Relaxed surfaces of TaC (Fm-3m)

Miller indices refer to the conventional cell with roughly a = 4.5 Å. A slab's termination, or an adsorbate's site, needn't be the most stable one. Unless it was free, the lattice is the bulk crystal's, which may come from another functional.

A (100) slab with N added as an adsorbate (C16NTa16), relaxed in RPBE with the first 16 atoms held:
33
Lattice="6.3569 0 0 0 6.3569 0 0 0 21.6425" pbc="T T F"
C 1.589 1.589 6.142
C 4.768 1.589 6.142
C 1.589 4.768 6.142
C 4.768 4.768 6.142
Ta 0 0 6.343
Ta 3.178 0 6.343
Ta 0 3.178 6.343
Ta 3.178 3.178 6.343
C 0 0 8.401
C 3.178 0 8.401
C 0 3.178 8.401
C 3.178 3.178 8.401
Ta 1.589 1.589 8.525
Ta 4.768 1.589 8.525
Ta 1.589 4.768 8.525
Ta 4.768 4.768 8.525
Ta 0 0.034 10.592
Ta 3.178 0.029 10.641
Ta 3.178 3.161 10.629
Ta 0 3.15 10.652
C 1.585 4.777 10.734
C 4.772 4.777 10.734
C 1.593 1.585 10.758
C 4.764 1.585 10.758
Ta 1.605 4.729 12.795
Ta 4.752 4.729 12.795
Ta 1.626 1.605 12.891
Ta 4.731 1.605 12.891
C 0 3.245 12.887
C 3.178 3.159 13.013
C 3.178 6.355 13.046
C 0 6.221 13.416
N 0 0.966 14.179

A (100) slab with N added as an adsorbate (C16NTa16), relaxed in RPBE with the first 16 atoms held:
33
Lattice="6.3569 0 0 0 6.3569 0 0 0 21.6425" pbc="T T F"
C 1.589 1.589 6.142
C 4.768 1.589 6.142
C 1.589 4.768 6.142
C 4.768 4.768 6.142
Ta 0 0 6.343
Ta 3.178 0 6.343
Ta 0 3.178 6.343
Ta 3.178 3.178 6.343
C 0 0 8.401
C 3.178 0 8.401
C 0 3.178 8.401
C 3.178 3.178 8.401
Ta 1.589 1.589 8.525
Ta 4.768 1.589 8.525
Ta 1.589 4.768 8.525
Ta 4.768 4.768 8.525
Ta 3.163 0.026 10.63
Ta 0.026 3.163 10.63
Ta 3.174 3.174 10.604
Ta 0.028 0.028 10.734
C 1.6 1.6 10.747
C 4.768 1.597 10.745
C 1.597 4.768 10.745
C 4.774 4.774 10.719
Ta 4.718 1.621 12.821
Ta 1.621 4.718 12.821
Ta 4.698 4.698 12.757
Ta 1.605 1.605 12.885
C 3.153 3.153 13.022
C 6.336 3.182 12.986
C 3.182 6.336 12.986
C 6.305 6.305 12.98
N 0.38 0.38 14.185
